Relaxed surfaces of AgInSeS (I212121)

Miller indices refer to the conventional cell with roughly a = 6.1 Å, b = 6.1 Å, c = 11.8 Å. A slab's termination, or an adsorbate's site, needn't be the most stable one. Unless it was free, the lattice is the bulk crystal's, which may come from another functional.

A (011) slab (6 Ag, 6 In, 6 S and 6 Se atoms), relaxed in r2SCAN with the first 10 atoms held:
24
Lattice="5.9299 0 0 2.9649 6.5577 0 0 0 29.7045" pbc="T T F"
S 1.482 1.357 11.713
Ag 2.965 3.224 12.596
Se 7.435 5.402 13.173
Ag 5.93 1.023 13.751
S 4.447 2.89 14.634
In 5.93 4.818 15.2
Se 1.46 0.26 15.871
In 2.965 2.259 16.543
S 7.412 4.188 17.109
Ag 2.965 6.055 17.992
Se 6.965 2.611 7.39
Ag 2.928 1.22 8.121
Ag 2.573 4.139 8.759
S 7.528 6.509 9.291
In 6.042 1.978 9.695
Se 4.482 3.938 10.5
In 5.926 5.997 11.157
Se 4.442 1.663 18.574
Ag 6.197 3.594 19.275
S 4.608 5.579 19.876
In 2.96 1.061 20.642
In 2.612 5.144 21.203
Se 1.424 2.928 21.544
S 4.559 0.4 22.363

A (102) slab (10 Ag, 10 In, 10 S and 10 Se atoms), relaxed in r2SCAN:
40
Lattice="6.0935 0 0 0 16.5992 0 0 0 22.9967" pbc="T T F"
Se 2.941 3.224 6.816
S 3.272 7.186 7.227
S 2.903 15.414 7.232
Se 3.123 11.317 7.372
Ag 3.911 1.015 7.705
In 4.209 5.009 7.954
In 4.268 9.197 8.141
Ag 4.315 13.651 8.107
Se 0.078 1.059 9.222
Ag 1.682 6.812 9.181
Ag 2.012 3.03 9.251
In 1.621 15.535 9.256
In 1.585 11.442 9.45
S 6.064 4.974 9.532
Se 0.269 9.153 9.547
S 0.193 13.457 9.544
In 4.716 0.982 11.334
Ag 4.536 13.377 11.441
S 3.218 3.004 11.498
Se 3.057 7.028 11.495
S 3.037 11.303 11.498
Se 3.057 15.579 11.502
Ag 4.536 9.23 11.555
In 4.716 5.025 11.662
Se 0.269 13.453 13.45
S 6.064 1.033 13.465
S 0.193 9.15 13.453
In 1.585 11.164 13.547
Ag 2.012 2.978 13.746
In 1.621 7.071 13.74
Se 0.078 4.949 13.775
Ag 1.682 15.794 13.816
Ag 4.315 8.956 14.89
In 4.268 13.41 14.856
In 4.209 0.998 15.042
Ag 3.911 4.993 15.291
Se 3.123 11.29 15.625
S 2.903 7.193 15.765
S 3.272 15.421 15.77
Se 2.941 2.784 16.181

A (101) slab (6 Ag, 6 In, 6 S and 6 Se atoms), relaxed in r2SCAN with the first 10 atoms held:
24
Lattice="6.0935 0 0 -3.0467 6.5201 0 0 0 29.6991" pbc="T T F"
Ag 1.523 4.065 11.937
Se 0 1.922 12.481
In -1.523 6.459 13.159
S 3.173 4.498 13.822
In 4.57 2.537 14.485
Se 3.047 0.553 15.163
Ag 1.523 4.93 15.707
S -0.126 3.149 16.463
Ag 1.523 1.369 17.218
Se 3.047 5.746 17.763
Se 0.069 4.663 7.254
S 0.046 0.624 8.396
In 1.127 2.796 8.532
In -1.529 5.307 9.139
Se 3.177 3.213 9.974
Ag 4.653 0.948 10.403
S -0.151 5.827 11.185
In -1.497 3.799 18.443
S 3.223 1.802 19.069
In 1.613 6.404 19.854
Se 0.159 4.273 20.412
Ag 1.318 1.79 20.604
Ag -1.653 5.572 21.489
S 5.735 0.569 21.933

A (110) slab (6 Ag, 6 In, 6 S and 6 Se atoms), relaxed in r2SCAN with the first 8 atoms held:
24
Lattice="7.1968 0 0 -2.1741 6.8605 0 0 0 25.1284" pbc="T T F"
S 1.954 2.669 11.45
Ag 1.648 0.147 11.538
In 4.322 3.458 11.538
S 4.359 5.954 11.625
Se 0.77 5.967 13.646
Se 5.474 2.562 13.679
Ag 0.864 3.283 13.662
In 3.212 6.833 13.662
S 4.511 6.189 6.922
S 1.871 2.677 7.404
In 1.447 0.301 7.841
Ag 4.041 3.955 7.82
Ag 3.719 6.651 9.243
In 0.763 3.57 9.429
Se 0.992 6.149 9.448
Se 5.57 2.552 9.454
S 4.461 5.924 15.625
In 1.749 0.022 15.781
S 1.931 2.515 15.842
Ag 4.468 3.297 16.114
Ag 5.186 0.282 17.238
In 0.24 3.52 17.324
Se 0.706 5.974 17.916
Se 5.436 2.53 18.414
